Relaxed point defects in CsTlBr3 (Fm-3m)

Each is one defect in a periodic cell, named by the atoms that it adds and removes. Nearby atoms may have rearranged, and its site needn't be the most stable one. Unless it was free, the lattice is the bulk crystal's, which may come from another functional.

One Br vacancy (Br35Cs12Tl12, net moment 1 μB), relaxed in r2SCAN+rVV10:
59
Lattice="5.7759 11.5518 5.7759 -23.1036 -17.3277 -5.7759 0 -23.1036 0" pbc="T T T"
Br -20.833 -17.131 -3.764
Cs -14.162 -25.526 -3.184
Cs -14.588 -32.026 -3.127
Br -17.086 -22.66 -3.069
Br -17.351 -11.321 -3.102
Cs -20.144 -26.098 -2.974
Cs -14.629 -14.602 -2.963
Cs -20.183 -13.739 -2.952
Cs -14.226 -20.189 -2.919
Br -17.151 -17.848 -2.767
Br -11.916 -11.992 -2.705
Br -17.878 -29.504 -2.648
Tl -5.772 -11.499 -1.356
Br -16.895 -26.167 -0.617
Br -17.549 -14.669 -0.402
Br -5.86 -14.528 -0.438
Br -11.987 -8.776 -0.398
Br -11.315 -20.321 -0.294
Tl -11.416 -23.057 -0.156
Br -8.83 -11.25 -0.167
Tl -17.316 -23.239 -0.076
Br -14.229 -22.876 -0.131
Br -5.893 -3.022 -0.072
Br -8.653 -23.198 -0.009
Br -3.07 -17.384 -0.017
Br -14.667 -17.296 -0.001
Tl -0.144 -11.617 -0.02
Tl -11.57 -11.512 -0.027
Br -5.865 -8.565 0.001
Tl -5.977 -5.789 0.038
Tl -0.047 -5.783 0.047
Br -3.159 -5.725 0.013
Br -11.634 -25.792 0.116
Tl -5.273 -23.054 0.122
Tl -5.834 -17.304 0.059
Br -2.898 -11.723 0.127
Br -8.764 -5.715 0.113
Tl 0.044 -0.06 0.128
Tl -11.645 -17.314 0.175
Br -8.574 -17.299 0.167
Tl -12.33 -5.726 0.165
Br -0.109 -14.36 0.304
Br -14.316 -11.807 0.292
Br -11.335 -14.263 0.367
Br -5.834 -20.069 0.568
Br 0.08 -2.876 0.758
Br -2.314 0.259 1.695
Cs -2.96 -8.85 2.677
Br -5.743 -16.794 2.784
Cs 2.6 -14.651 2.769
Br 0.005 -11.285 2.772
Br -5.912 -5.741 2.795
Br -5.626 -11.619 2.873
Br -0.199 -17.365 3.03
Cs -2.886 -14.316 2.986
Cs -3.101 -3.201 2.998
Br -0.131 -6.334 3.122
Cs 3.034 -3.2 3.096
Cs -3.247 3.418 3.198
